Relaxed structures: Fm-3m Pt(111) on P63/mmc AgCoO2(0001)

2 cells of Pt(111) on 2 of AgCoO2(0001), with [10-1] along [11-20]; the film is strained by +2.5% and +2.5% in the plane and −3.0% along its normal. The learned potential PET-MAD placed the film on the substrate, for up to three pairs of terminations. DFT then relaxed up to 6 Å on each side of the interface, with the rest of the substrate held and the rest of the film rigid, and the same atoms of each slab alone.

The interface (Ag8Co8O16Pt12), relaxed in r2SCAN+rVV10:
44
Lattice="2.8529 0 0 0 4.9414 0 0 0 50.4" pbc="T T F"
Ag 1.434 0.669 6.734
O 2.853 1.622 8.417
O 1.427 4.153 8.459
Co 2.851 0.002 9.414
Co 1.425 2.477 9.359
O 1.425 0.843 10.337
O 2.852 3.282 10.321
Ag 1.427 0.824 12.43
Ag 0 3.294 12.43
O 1.427 0.824 14.532
O 0 3.294 14.532
Co 0 0 15.491
Co 1.427 2.471 15.491
O 0 1.647 16.449
O 1.427 4.118 16.449
Ag 0 1.647 18.551
Ag 1.427 4.118 18.551
O 0 1.647 20.653
O 1.427 4.118 20.653
Co 0 0 21.612
Co 1.427 2.471 21.612
O 1.427 0.824 22.57
O 0 3.294 22.57
Ag 1.427 0.824 24.672
Ag 0 3.294 24.672
O 1.424 0.812 26.783
O 2.847 3.307 26.765
Co 1.419 2.474 27.704
Co 2.85 4.94 27.765
O 2.844 1.673 28.666
O 1.435 4.096 28.679
Ag 2.032 2.813 30.492
Pt 2.175 1.21 32.649
Pt 0.727 3.748 32.66
Pt 0.736 2.069 34.87
Pt 2.161 4.541 34.866
Pt 0.73 0.427 37.044
Pt 2.157 2.901 37.044
Pt 2.155 1.268 39.212
Pt 0.728 3.738 39.212
Pt 0.731 2.092 41.39
Pt 2.157 4.563 41.39
Pt 0.735 0.447 43.606
Pt 2.161 2.917 43.606

The strained slab of Fm-3m Pt(111) alone (Pt12), relaxed in r2SCAN+rVV10:
12
Lattice="2.8529 0 0 0 4.9414 0 0 0 24" pbc="T T F"
Pt 2.157 1.22 6.553
Pt 0.73 3.691 6.553
Pt 0.729 2.044 8.767
Pt 2.155 4.515 8.767
Pt 0.728 0.403 10.927
Pt 2.154 2.874 10.927
Pt 2.154 1.233 13.09
Pt 0.728 3.704 13.09
Pt 0.73 2.057 15.268
Pt 2.157 4.528 15.268
Pt 0.734 0.412 17.485
Pt 2.16 2.883 17.485
